Relaxed point defects in AlLiP2Se6 (P-31c)

Each is one defect in a periodic cell, named by the atoms that it adds and removes. Nearby atoms may have rearranged, and its site needn't be the most stable one. Unless it was free, the lattice is the bulk crystal's, which may come from another functional.

P in place of one Li atom (Al6Li5P13Se36, charge -2), loosely relaxed in r2SCAN+rVV10:
60
Lattice="9.4228 5.4403 0 0 10.8806 0 0 0 13.4122" pbc="T T T"
Se 1.488 0.924 1.594
Se 4.037 7.083 1.744
Se 4.77 11.282 1.666
Se 4.056 3.807 1.757
Se 7.355 5.489 1.757
Se 0.997 5.574 1.763
Se 7.221 9.287 1.758
Se 7.463 12.78 1.838
Se 0.688 8.72 1.947
P 2.925 9.099 1.889
P 9.42 9.033 2.006
P 6.305 3.669 2.355
P 3.257 12.435 2.805
Li 6.189 7.33 3.332
Al 0.076 10.728 3.326
Al 3.016 5.532 3.352
Al 6.389 10.993 3.431
Li 0.023 7.183 3.794
P 3.122 9.106 4.146
P 0.005 3.615 4.214
P 6.275 3.691 4.568
Se 8.532 7.151 4.858
Se 5.19 9.261 4.9
Se 2.058 3.813 4.952
Se 2.297 7.226 5.049
Se 1.933 10.735 5.033
Se 5.057 5.426 5.094
Se 8.24 10.742 5.082
Se 5.435 12.656 5.176
Se 8.375 14.733 5.18
Se 1.015 1.679 8.338
Se 4.053 3.725 8.368
Se 1.177 5.482 8.392
Se 7.445 5.491 8.38
Se 4.166 7.116 8.399
Se 0.924 9.139 8.382
Se 7.194 9.151 8.386
Se 4.316 10.929 8.366
Se 7.314 12.552 8.367
P 3.121 1.811 8.928
P 6.27 7.247 8.986
P 9.412 12.679 8.977
Li 6.269 3.631 10.033
Li 3.138 9.05 10.034
Al 6.272 10.878 10.046
Al 9.411 16.312 10.025
Al 3.122 5.433 10.069
Li 9.404 9.065 10.054
P 3.125 1.809 11.122
P 6.273 7.258 11.181
P 9.414 12.697 11.172
Se 2.181 3.686 11.748
Se 5.094 5.485 11.735
Se 2.113 7.097 11.746
Se 8.406 7.103 11.729
Se 5.322 9.149 11.75
Se 1.966 10.898 11.65
Se 8.217 10.941 11.749
Se 5.252 12.558 11.68
Se 8.478 14.595 11.736

P in place of one Li atom (Al6Li5P13Se36, charge -4), loosely relaxed in r2SCAN+rVV10:
60
Lattice="9.4228 5.4403 0 0 10.8806 0 0 0 13.4122" pbc="T T T"
Se 1.516 0.92 1.587
Se 4.076 3.782 1.74
Se 1.01 5.554 1.72
Se 4.063 7.057 1.746
Se 4.776 11.263 1.679
Se 7.373 5.479 1.759
Se 7.226 9.266 1.777
Se 7.477 12.762 1.794
Se 0.708 8.704 1.897
P 2.948 9.073 1.854
P 0.006 3.575 1.981
P 6.326 14.53 2.332
P 3.271 12.415 2.822
Al 3.029 5.504 3.328
Li 6.205 7.309 3.339
Al 0.099 10.707 3.298
Al 6.403 10.979 3.432
Li 0.035 7.168 3.738
P 3.134 9.087 4.109
P 0.02 3.602 4.188
P 6.301 3.667 4.542
Se 8.556 7.137 4.838
Se 2.066 3.804 4.943
Se 5.192 9.244 4.894
Se 2.304 7.207 5.002
Se 1.945 10.703 5.019
Se 5.078 5.397 5.068
Se 8.265 10.737 5.057
Se 8.404 14.717 5.138
Se 5.469 12.64 5.185
Se 7.129 9.15 8.242
Se 7.462 5.504 8.284
Se 4.158 7.081 8.277
Se 1.006 1.7 8.356
Se 4.03 3.766 8.434
Se 4.288 10.967 8.373
Se 0.856 9.08 8.526
Se 1.128 5.543 8.616
Se 7.376 12.552 8.552
P 6.251 7.24 8.847
P 3.103 1.853 8.967
P 9.395 12.686 9.484
Li 3.088 9.048 9.908
Al 9.372 5.43 10.044
Li 9.306 9.155 10.028
Al 6.27 10.829 10.047
Li 6.347 14.479 10.038
Al 3.102 5.541 10.161
P 6.251 7.266 11.05
P 3.115 1.851 11.168
Se 5.215 5.422 11.622
Se 8.384 7.244 11.599
Se 2.405 7.325 11.644
Se 5.15 9.071 11.592
Se 1.956 10.932 11.643
Se 8.002 10.686 11.657
Se 5.246 12.535 11.697
Se 8.387 14.809 11.688
Se 2.144 3.726 11.779
P 0.009 7.289 11.766

P in place of one Li atom (Al6Li5P13Se36, charge +1, atomic moments summing to 0.6 μB), loosely relaxed in r2SCAN+rVV10:
60
Lattice="9.4228 5.4403 0 0 10.8806 0 0 0 13.4122" pbc="T T T"
Se 0.86 1.725 1.547
Se 7.386 5.333 1.645
Se 4.104 7.183 1.586
Se 1.005 9.181 1.583
Se 1.21 5.392 1.679
Se 7.309 9.194 1.681
Se 4.256 10.872 1.713
Se 4.176 3.707 1.825
Se 7.229 12.591 1.789
P 0.012 3.639 2.231
P 3.092 9.017 2.202
P 6.306 14.467 2.457
Al 9.364 5.45 3.198
Li 6.31 7.202 3.301
Li 0.013 7.272 3.342
Al 3.167 5.473 3.374
Al 6.331 10.825 3.389
P 3.255 12.527 3.474
P 0.006 3.626 4.427
P 3.188 9.028 4.391
P 6.352 3.714 4.664
Se 1.963 10.867 4.894
Se 5.063 12.497 4.948
Se 5.112 5.519 5.025
Se 8.549 7.141 4.991
Se 2.174 7.199 5.026
Se 5.283 9.1 4.986
Se 8.568 14.754 4.974
Se 2.138 3.778 5.052
Se 8.296 10.84 5.059
Se 7.299 12.561 8.343
Se 1.025 1.672 8.365
Se 4.067 3.708 8.374
Se 1.18 5.479 8.373
Se 7.455 5.483 8.387
Se 4.157 7.124 8.38
Se 7.205 9.146 8.387
Se 0.935 9.156 8.38
Se 4.319 10.916 8.386
P 9.411 12.685 8.929
P 6.264 7.241 8.964
P 3.132 12.68 8.952
Li 6.273 3.623 10.047
Al 3.139 5.436 10.045
Al 6.277 10.876 10.045
Al 9.415 16.313 10.048
Li 3.131 9.06 10.06
Li 9.415 9.06 10.053
P 3.139 1.819 11.146
P 9.414 12.696 11.127
P 6.269 7.254 11.16
Se 2.204 3.71 11.733
Se 5.09 5.484 11.726
Se 2.11 7.099 11.702
Se 8.393 7.095 11.719
Se 5.334 9.151 11.742
Se 1.957 10.935 11.719
Se 8.235 10.934 11.712
Se 5.262 12.539 11.717
Se 8.472 14.582 11.718

P in place of one Li atom (Al6Li5P13Se36, charge -1, atomic moments summing to 0.7 μB), loosely relaxed in r2SCAN+rVV10:
60
Lattice="9.4228 5.4403 0 0 10.8806 0 0 0 13.4122" pbc="T T T"
Se 1.33 1.141 1.607
Se 7.373 5.465 1.726
Se 4.104 6.979 1.75
Se 7.209 9.294 1.748
Se 4.083 3.8 1.765
Se 1.037 5.602 1.778
Se 0.787 8.828 1.826
Se 4.574 11.22 1.751
Se 7.399 12.746 1.794
P 3.039 8.944 1.91
P 9.403 9.112 2.048
P 6.285 3.658 2.336
P 3.15 12.457 2.945
Al 0.036 10.748 3.29
Al 3.042 5.494 3.409
Li 6.256 7.302 3.369
Al 6.362 10.983 3.432
Li 0.005 7.209 3.718
P 3.154 9.033 4.154
P 9.408 9.076 4.257
P 6.272 3.683 4.543
Se 8.54 7.146 4.873
Se 5.206 9.231 4.912
Se 1.986 10.764 4.903
Se 2.043 3.815 4.998
Se 5.078 5.419 5.104
Se 2.268 7.216 5.073
Se 8.228 10.777 5.084
Se 5.391 12.658 5.14
Se 8.387 14.703 5.123
Se 1.026 1.67 8.349
Se 4.063 3.723 8.374
Se 1.183 5.487 8.387
Se 7.453 5.491 8.384
Se 4.17 7.119 8.396
Se 0.928 9.149 8.377
Se 7.197 9.154 8.389
Se 4.323 10.929 8.374
Se 7.313 12.557 8.364
P 3.132 1.811 8.94
P 6.274 7.247 8.981
P 9.415 12.684 8.961
Li 6.277 3.629 10.037
Li 3.14 9.056 10.035
Li 9.411 9.067 10.048
Al 9.413 16.312 10.035
Al 3.132 5.433 10.063
Al 6.278 10.881 10.051
P 3.134 1.811 11.135
P 6.279 7.254 11.177
P 9.418 12.702 11.157
Se 2.187 3.691 11.748
Se 5.101 5.48 11.729
Se 2.118 7.099 11.727
Se 8.411 7.108 11.729
Se 5.33 9.148 11.745
Se 1.967 10.906 11.67
Se 8.232 10.942 11.738
Se 5.26 12.552 11.699
Se 8.476 14.594 11.73

P in place of one Al atom (Al5Li6P13Se36, charge -2), loosely relaxed in r2SCAN+rVV10:
60
Lattice="9.4228 5.4403 0 0 10.8806 0 0 0 13.4122" pbc="T T T"
Se 0.986 1.963 1.421
Se 4.135 7.13 1.626
Se 1.055 9.153 1.606
Se 4.313 10.775 1.577
Se 7.296 9.272 1.712
Se 4.207 3.754 1.803
Se 7.438 5.264 1.813
Se 1.139 5.54 1.762
Se 7.162 12.625 1.86
P 0.014 3.69 2.214
P 3.172 9.013 2.173
P 6.273 14.48 2.659
Li 3.065 1.825 3.128
Li 6.361 7.148 3.343
Al 3.161 5.424 3.359
Al 6.179 10.928 3.443
Li 9.395 12.74 3.377
P 0.127 10.701 3.474
P 3.195 9.039 4.375
P 9.39 9.131 4.436
Se 5.313 9.026 4.929
Se 2.204 10.903 4.944
Se 4.887 12.444 4.9
P 6.217 14.414 4.927
Se 8.714 14.741 4.924
Se 2.076 3.784 5.017
Se 5.016 5.463 5.015
Se 2.18 7.206 4.974
Se 8.199 10.911 5.037
Se 8.502 7.265 5.096
Se 4.086 3.698 8.342
Se 1.035 1.667 8.358
Se 1.17 5.48 8.361
Se 7.453 5.472 8.355
Se 4.167 7.119 8.373
Se 0.917 9.155 8.396
Se 7.211 9.155 8.379
Se 4.326 10.916 8.41
Se 7.296 12.564 8.358
P 6.28 7.24 8.943
P 9.405 12.677 8.945
P 3.14 12.686 8.953
Li 6.273 3.624 10.042
Al 3.141 5.418 10.021
Al 9.403 5.448 10.05
Li 3.134 9.065 10.065
Li 9.415 9.059 10.056
Al 6.283 10.87 10.063
P 3.138 1.835 11.149
P 6.287 7.247 11.136
P 9.415 12.69 11.141
Se 2.201 3.728 11.733
Se 5.093 5.492 11.703
Se 2.117 7.096 11.697
Se 8.399 7.105 11.74
Se 5.346 9.13 11.739
Se 8.241 10.931 11.747
Se 1.952 10.953 11.725
Se 5.26 12.545 11.722
Se 8.486 14.585 11.73

P in place of one Al atom (Al5Li6P13Se36, charge -4), loosely relaxed in r2SCAN+rVV10:
60
Lattice="9.4228 5.4403 0 0 10.8806 0 0 0 13.4122" pbc="T T T"
Se 7.423 5.31 1.538
Se 1.124 9.071 1.504
Se 4.113 3.741 1.579
Se 7.182 12.587 1.603
Se 4.173 7.163 1.676
Se 4.334 10.818 1.685
Se 1.12 5.359 1.805
Se 0.874 1.8 1.899
Se 7.369 9.217 1.851
P 6.232 14.472 2.146
P 3.133 9.044 2.206
P 0 3.642 2.706
Li 6.293 7.233 3.241
Li 0.016 7.281 3.191
Li 3.056 1.843 3.335
Al 3.149 5.469 3.291
Al 6.322 10.894 3.399
P 9.155 5.504 3.571
P 6.243 14.483 4.348
P 3.177 9.108 4.419
Se 5.177 5.428 4.919
Se 8.183 6.872 4.938
Se 8.265 11.176 4.939
Se 5.175 12.646 4.914
P 0.03 3.764 4.969
Se 2.308 3.914 4.976
Se 2.249 7.212 5.005
Se 5.298 9.177 5.01
Se 8.331 14.372 4.954
Se 2.092 10.868 5.09
Se 0.864 9.131 8.212
Se 1.191 5.483 8.252
Se 7.293 12.517 8.266
Se 7.44 5.489 8.396
Se 4.177 7.128 8.366
Se 7.202 9.167 8.43
Se 1.107 1.661 8.546
Se 4.027 3.637 8.533
Se 4.285 10.965 8.589
P 9.396 12.661 8.807
P 6.271 7.262 8.986
P 3.137 12.672 9.464
Li 6.234 3.609 9.95
Li 0.082 3.579 10.039
Al 3.105 5.42 10.036
Li 3.057 9.133 10.006
Al 0.006 10.808 10.034
Al 6.27 10.978 10.129
P 9.412 12.687 11.01
P 6.284 7.28 11.19
Se 2.117 7.219 11.562
Se 1.752 10.667 11.622
Se 8.372 10.856 11.607
Se 5.551 12.736 11.628
Se 8.326 14.487 11.581
Se 2.123 3.915 11.668
Se 5.082 5.526 11.719
Se 8.413 7.059 11.726
P 3.159 1.829 11.752
Se 5.342 9.179 11.76

P in place of one Al atom (Al5Li6P13Se36, charge +1, atomic moments summing to 0.6 μB), relaxed in r2SCAN+rVV10:
60
Lattice="9.4228 5.4403 0 0 10.8806 0 0 0 13.4122" pbc="T T T"
Se 4.036 7.165 1.643
Se 0.959 1.71 1.699
Se 4.172 3.788 1.668
Se 1.176 5.349 1.666
Se 7.477 5.374 1.668
Se 1.002 9.215 1.702
Se 7.283 9.191 1.691
Se 4.32 10.832 1.666
Se 7.231 12.591 1.656
P 6.292 14.477 2.244
P 9.4 9.047 2.271
P 3.154 9.07 2.257
Al 6.278 10.882 3.35
Li 3.174 1.833 3.354
Al 3.134 5.433 3.353
Li 6.253 7.265 3.358
P 0.009 10.868 3.351
Li 9.414 12.645 3.351
P 6.281 3.651 4.437
P 3.136 9.048 4.445
P 0.024 3.628 4.463
Se 2.128 3.757 5.05
Se 5.1 5.41 5.018
Se 8.508 7.146 5.038
Se 2.198 7.151 5.034
Se 1.942 10.844 4.997
Se 8.223 10.807 5.038
Se 5.373 12.615 5.036
Se 8.412 14.63 5.014
Se 5.226 9.236 5.062
Se 1.031 1.677 8.381
Se 4.066 3.721 8.395
Se 1.187 5.492 8.399
Se 7.468 5.491 8.394
Se 4.162 7.128 8.374
Se 0.935 9.158 8.384
Se 7.206 9.153 8.388
Se 4.314 10.923 8.384
Se 7.312 12.563 8.373
P 6.268 7.246 8.962
P 3.139 12.688 8.965
P 9.417 12.693 8.962
Li 6.276 3.626 10.058
Al 3.148 5.448 10.064
Li 3.136 9.067 10.06
Li 9.417 9.071 10.06
Al 0.004 10.874 10.06
Al 6.273 10.885 10.052
P 3.145 1.821 11.158
P 6.275 7.266 11.156
P 9.419 12.707 11.155
Se 2.202 3.71 11.739
Se 5.109 5.495 11.74
Se 2.116 7.113 11.73
Se 8.399 7.103 11.718
Se 5.338 9.158 11.736
Se 1.961 10.938 11.733
Se 8.235 10.944 11.722
Se 5.267 12.554 11.728
Se 8.474 14.593 11.744

P in place of one Al atom (Al5Li6P13Se36, charge -1, atomic moments summing to 0.6 μB), loosely relaxed in r2SCAN+rVV10:
60
Lattice="9.4228 5.4403 0 0 10.8806 0 0 0 13.4122" pbc="T T T"
Se 0.98 1.885 1.538
Se 4.113 7.141 1.647
Se 1.042 9.153 1.648
Se 4.33 10.782 1.622
Se 4.187 3.767 1.74
Se 1.144 5.494 1.732
Se 7.292 9.244 1.696
Se 7.463 5.312 1.769
Se 7.171 12.607 1.774
P 0.002 3.669 2.235
P 3.167 9.028 2.22
P 6.273 14.483 2.471
Li 3.102 1.826 3.181
Li 6.336 7.19 3.348
Li 9.399 12.711 3.348
Al 3.137 5.447 3.351
P 0.055 10.752 3.431
Al 6.228 10.886 3.416
P 3.191 9.055 4.411
P 9.406 9.112 4.439
P 6.236 14.461 4.694
Se 5.04 12.509 4.934
Se 2.093 3.785 5.015
Se 5.056 5.444 5.022
Se 2.175 7.21 5.004
Se 5.305 9.062 4.972
Se 2.159 10.901 4.983
Se 8.229 10.893 5.032
Se 8.565 14.66 4.952
Se 8.496 7.237 5.083
Se 1.032 1.671 8.371
Se 4.069 3.704 8.374
Se 1.175 5.484 8.378
Se 7.462 5.484 8.382
Se 4.162 7.124 8.371
Se 0.926 9.156 8.386
Se 7.208 9.154 8.389
Se 4.322 10.91 8.406
Se 7.3 12.562 8.364
P 6.269 7.244 8.954
P 3.137 12.678 8.963
P 9.409 12.685 8.95
Al 3.143 5.434 10.041
Li 6.274 3.624 10.05
Li 3.133 9.063 10.065
Li 9.415 9.062 10.061
Al 6.277 10.876 10.062
Al 9.42 16.317 10.056
P 6.276 7.254 11.148
P 9.418 12.7 11.145
P 3.14 1.825 11.158
Se 2.204 3.72 11.734
Se 5.1 5.488 11.722
Se 2.118 7.102 11.711
Se 8.394 7.096 11.729
Se 5.34 9.142 11.742
Se 1.958 10.941 11.735
Se 8.239 10.94 11.735
Se 5.263 12.549 11.728
Se 8.48 14.587 11.739

P in place of one Se atom (Al6Li6P13Se35, charge +1), relaxed in r2SCAN+rVV10:
60
Lattice="9.4228 5.4403 0 0 10.8806 0 0 0 13.4122" pbc="T T T"
Se 7.385 5.713 1.414
Se 4.313 3.846 1.602
Se 1.182 5.035 1.584
Se 3.946 7.167 1.629
Se 7.321 12.671 1.625
P 0.208 1.235 1.688
Se 7.129 9.294 1.688
Se 4.215 10.875 1.717
Se 0.949 9.14 1.867
P 9.211 8.85 2.241
P 6.417 14.56 2.215
P 3.087 9.071 2.302
Al 3.098 5.394 3.322
Li 0.05 7.139 3.355
Li 6.239 7.295 3.391
Al 6.271 10.932 3.381
Li 3.288 12.594 3.543
Al 0.195 10.901 3.778
P 6.343 3.722 4.416
P 9.368 9.009 4.438
P 3.196 9.017 4.497
Se 2.096 3.659 4.933
Se 5.086 5.425 4.984
Se 8.277 10.832 4.995
Se 5.42 12.684 5.012
Se 2.219 7.123 5.064
Se 5.293 9.206 5.064
Se 8.427 14.598 5.092
Se 8.438 7.179 5.207
Se 2.143 10.829 5.215
Se 4.168 7.142 8.344
Se 1.032 1.693 8.373
Se 4.073 3.729 8.352
Se 1.179 5.506 8.361
Se 7.46 5.499 8.384
Se 0.934 9.169 8.373
Se 7.21 9.18 8.376
Se 4.33 10.94 8.371
Se 7.306 12.579 8.359
P 3.144 1.822 8.942
P 6.273 7.269 8.935
P 9.412 12.703 8.942
Al 0.005 0.004 10.044
Li 6.275 3.641 10.04
Li 0 3.659 10.033
Al 3.139 5.452 10.017
Li 3.134 9.08 10.043
Al 6.28 10.902 10.044
P 3.147 1.835 11.135
P 6.262 7.289 11.127
P 9.418 12.718 11.136
Se 2.206 3.725 11.708
Se 5.094 5.516 11.692
Se 2.116 7.109 11.696
Se 8.391 7.144 11.688
Se 5.327 9.175 11.721
Se 1.953 10.962 11.721
Se 8.239 10.955 11.712
Se 5.266 12.564 11.715
Se 8.481 14.609 11.728

P in place of one Se atom (Al6Li6P13Se35, charge +3), loosely relaxed in r2SCAN+rVV10:
60
Lattice="9.4228 5.4403 0 0 10.8806 0 0 0 13.4122" pbc="T T T"
Se 8.083 6.31 0.631
Se 7.327 12.747 1.41
P 0.517 1.674 1.574
Se 4.03 3.785 1.556
Se 1.156 5.397 1.627
Se 4.069 7.254 1.723
Se 7.121 9.606 1.745
Se 1.037 9.262 1.774
Se 4.303 10.929 1.872
P 6.075 14.281 2.095
P 9.266 9.158 2.219
P 3.138 9.13 2.37
Al 3.05 5.499 3.375
Li 0.024 7.26 3.355
Li 6.144 7.403 3.519
Al 0.22 10.992 3.535
Li 3.259 12.651 3.611
Al 6.19 10.787 3.727
P 6.259 3.676 4.287
P 9.369 9.116 4.431
P 3.122 9.06 4.568
Se 5.071 5.396 4.924
Se 8.359 14.689 4.859
Se 2.073 3.744 4.966
Se 8.425 7.219 5.028
Se 2.168 7.166 5.107
Se 8.273 10.889 5.124
Se 5.389 12.706 5.142
Se 2.017 10.88 5.201
Se 5.202 9.142 5.275
Se 1.216 5.411 8.316
Se 0.96 9.031 8.307
Se 0.997 1.601 8.437
Se 4.056 3.644 8.397
Se 4.208 7.029 8.404
Se 4.315 10.856 8.401
Se 7.305 12.494 8.369
Se 7.47 5.409 8.454
Se 7.225 9.089 8.463
P 9.421 12.584 8.916
P 6.295 7.177 9.023
P 3.127 12.614 8.976
Li 0.105 3.707 9.926
Li 3.129 8.985 10.034
Al 0.101 10.663 9.987
Al 3.115 5.346 10.05
Al 6.262 10.852 10.073
Li 6.259 14.419 10.051
P 0.031 7.158 11.111
P 6.157 7.229 11.221
P 3.122 12.624 11.169
Se 2.164 3.634 11.728
Se 2.14 7.029 11.704
Se 8.402 7.048 11.712
Se 8.262 10.847 11.694
Se 8.49 14.469 11.688
Se 5.11 5.413 11.807
Se 5.288 9.123 11.807
Se 1.929 10.862 11.761
Se 5.239 12.494 11.756

P in place of one Se atom (Al6Li6P13Se35, charge +2, atomic moments summing to 0.6 μB), loosely relaxed in r2SCAN+rVV10:
60
Lattice="9.4228 5.4403 0 0 10.8806 0 0 0 13.4122" pbc="T T T"
Se 8.15 6.241 0.628
P 0.537 1.618 1.611
Se 1.094 5.363 1.642
Se 4.019 7.226 1.643
Se 4.046 3.749 1.679
Se 0.992 9.275 1.748
Se 7.122 9.364 1.732
Se 4.291 10.882 1.707
Se 7.202 12.624 1.655
P 6.242 3.684 2.104
P 9.26 9.087 2.227
P 3.113 9.118 2.29
Al 3.072 5.454 3.337
Li 9.385 12.706 3.324
Li 6.144 7.421 3.504
Al 6.244 10.998 3.467
Li 3.307 12.685 3.508
Al 0.212 10.952 3.576
P 6.265 3.736 4.293
P 9.353 9.088 4.433
P 3.156 9.085 4.488
Se 5.054 5.455 4.946
Se 8.375 14.693 4.926
Se 2.059 3.724 4.969
Se 2.162 7.208 5.036
Se 8.414 7.189 5.038
Se 5.241 9.263 5.118
Se 2.082 10.913 5.132
Se 8.245 10.867 5.075
Se 5.39 12.739 5.068
Se 1.209 5.409 8.345
Se 4.047 3.63 8.416
Se 4.19 7.031 8.418
Se 0.952 9.04 8.357
Se 4.297 10.845 8.434
Se 7.304 12.484 8.378
Se 0.986 1.607 8.458
Se 7.456 5.395 8.471
Se 7.223 9.074 8.461
P 9.415 12.584 8.945
P 6.284 7.168 9.029
P 3.113 12.605 9.008
Li 0.095 3.707 9.971
Al 0.077 10.681 10.032
Al 3.132 5.355 10.069
Li 3.127 8.972 10.067
Al 6.27 10.832 10.08
Li 6.261 14.415 10.078
P 0.015 7.151 11.143
P 6.175 7.225 11.225
P 3.127 12.634 11.204
Se 2.128 7.029 11.73
Se 8.427 7.045 11.702
Se 8.248 10.842 11.729
Se 8.491 14.475 11.72
Se 2.203 3.657 11.769
Se 5.1 5.427 11.833
Se 5.305 9.12 11.816
Se 1.926 10.88 11.812
Se 5.251 12.48 11.766

Se in place of one Li atom (Al6Li5P12Se37, charge +1), loosely relaxed in r2SCAN+rVV10:
60
Lattice="9.4228 5.4403 0 0 10.8806 0 0 0 13.4122" pbc="T T T"
Se 4.567 10.495 1.34
Se 7.385 9.149 1.643
Se 7.262 12.617 1.645
Se 0.981 1.644 1.712
Se 1.24 5.35 1.679
Se 7.386 5.379 1.666
Se 4.06 7.065 1.734
Se 1.033 9.205 1.667
Se 4.094 3.711 1.771
P 3.184 9.028 2.184
P 0.061 3.631 2.311
P 6.268 14.453 2.273
Al 6.275 10.84 3.225
Al 9.304 5.376 3.336
Al 3.106 5.472 3.447
Li 0.035 7.244 3.356
Li 6.282 7.272 3.351
Se 2.97 12.587 3.397
P 3.191 9.121 4.39
P 6.247 3.655 4.463
P 9.419 9.143 4.512
Se 8.143 10.87 4.948
Se 8.522 7.187 5.048
Se 5.269 9.285 5.006
Se 1.883 10.918 4.966
Se 5.285 12.585 4.967
Se 5.111 5.424 5.063
Se 2.216 7.242 5.063
Se 8.366 14.607 5.06
Se 1.959 4.2 5.34
Se 1.036 1.686 8.377
Se 4.072 3.725 8.399
Se 1.176 5.5 8.447
Se 7.483 5.475 8.378
Se 4.175 7.116 8.373
Se 7.221 9.147 8.369
Se 0.943 9.161 8.391
Se 4.322 10.929 8.375
Se 7.313 12.568 8.368
P 6.289 7.233 8.939
P 3.143 12.691 8.963
P 9.414 12.704 8.981
Al 6.29 10.875 10.033
Li 6.285 3.629 10.057
Al 3.148 5.446 10.08
Li 3.143 9.065 10.055
Li 9.419 9.073 10.069
Al 0.013 10.88 10.055
P 6.294 7.246 11.131
P 3.151 1.82 11.157
P 9.42 12.72 11.174
Se 5.114 5.489 11.735
Se 2.122 7.116 11.741
Se 8.416 7.104 11.713
Se 5.356 9.135 11.687
Se 1.969 10.937 11.731
Se 8.239 10.948 11.732
Se 5.277 12.538 11.715
Se 2.211 3.706 11.755
Se 8.48 14.61 11.75

Se in place of one Li atom (Al6Li5P12Se37, charge +3), relaxed in r2SCAN+rVV10:
60
Lattice="9.4228 5.4403 0 0 10.8806 0 0 0 13.4122" pbc="T T T"
Se 0.944 1.684 1.648
Se 7.393 5.337 1.63
Se 4.106 7.198 1.617
Se 7.352 9.128 1.638
Se 4.316 10.818 1.65
Se 4.122 3.752 1.709
Se 1.212 5.385 1.664
Se 0.98 9.2 1.658
Se 7.242 12.545 1.67
P 3.086 9.03 2.238
P 0.023 3.647 2.259
P 6.31 14.42 2.272
Al 9.314 16.241 3.333
Al 3.137 5.546 3.366
Li 0.011 7.239 3.35
Li 6.288 7.22 3.358
Al 6.378 10.807 3.361
Se 3.129 12.67 3.357
P 3.204 9.051 4.433
P 6.262 3.665 4.466
P 9.394 9.004 4.454
Se 5.072 5.408 5.045
Se 8.495 7.096 5.048
Se 5.293 9.188 5.041
Se 1.924 10.836 5.003
Se 2.13 3.756 5.06
Se 2.187 7.218 5.077
Se 8.321 10.797 5.083
Se 5.329 12.584 5.057
Se 8.365 14.587 5.08
Se 7.3 12.563 8.329
Se 1.022 1.679 8.382
Se 4.067 3.715 8.379
Se 1.198 5.484 8.352
Se 7.461 5.493 8.423
Se 4.177 7.126 8.408
Se 0.931 9.173 8.351
Se 7.208 9.151 8.412
Se 4.323 10.925 8.39
P 9.417 12.692 8.9
P 6.279 7.25 9.011
P 3.132 12.687 8.96
Li 0.004 3.628 10.057
Li 6.278 3.636 10.061
Al 3.15 5.439 10.056
Li 3.134 9.069 10.059
Al 0.002 10.878 10.064
Al 6.281 10.884 10.052
P 9.42 12.699 11.107
P 3.144 1.824 11.157
P 6.281 7.264 11.215
Se 2.206 3.717 11.739
Se 2.112 7.104 11.695
Se 1.962 10.939 11.737
Se 8.247 10.937 11.698
Se 5.269 12.55 11.721
Se 8.485 14.582 11.715
Se 5.096 5.488 11.764
Se 8.415 7.099 11.766
Se 5.338 9.166 11.781

Se in place of one Li atom (Al6Li5P12Se37, charge -1), loosely relaxed in r2SCAN+rVV10:
60
Lattice="9.4228 5.4403 0 0 10.8806 0 0 0 13.4122" pbc="T T T"
Se 0.86 1.912 1.304
Se 4.415 10.743 1.517
Se 1.211 5.502 1.635
Se 7.417 5.49 1.588
Se 7.3 9.351 1.614
Se 7.259 12.707 1.6
Se 4.172 3.755 1.678
Se 4.07 7.24 1.746
Se 1.033 9.217 1.693
P 0.022 3.728 2.133
P 6.287 3.694 2.204
P 3.134 9.163 2.349
Al 0.006 0.203 3.131
Al 3.192 5.41 3.3
Li 6.282 7.353 3.282
Al 6.265 11 3.254
Li 0.071 7.301 3.364
Se 2.198 11.782 3.896
P 0.019 3.719 4.345
P 6.385 3.685 4.396
P 3.248 8.994 4.583
Se 8.438 7.277 4.877
Se 8.22 10.915 4.905
Se 8.527 14.774 4.922
Se 5.155 5.418 4.98
Se 2.34 7.004 5.025
Se 5.374 9.269 4.983
Se 5.453 12.677 4.986
Se 2.062 3.949 5.079
Se 2.034 10.395 5.783
Se 1.033 1.658 8.377
Se 4.068 3.696 8.376
Se 1.169 5.46 8.413
Se 7.483 5.473 8.386
Se 4.17 7.096 8.353
Se 7.212 9.146 8.384
Se 4.371 10.916 8.432
Se 7.311 12.535 8.402
Se 0.937 9.103 8.483
P 6.277 7.232 8.938
P 9.403 12.64 9.017
P 3.146 12.667 8.965
Al 3.145 5.42 10.052
Li 3.15 9.034 10.083
Li 9.402 9.057 10.07
Al 6.296 10.861 10.102
Li 6.276 14.494 10.063
Al 9.42 16.306 10.086
P 6.268 7.243 11.127
P 3.135 1.81 11.161
P 9.421 12.676 11.203
Se 2.195 3.705 11.726
Se 5.1 5.481 11.727
Se 2.129 7.082 11.739
Se 8.385 7.1 11.705
Se 5.327 9.118 11.739
Se 1.97 10.918 11.74
Se 5.253 12.542 11.742
Se 8.243 10.913 11.781
Se 8.475 14.574 11.768
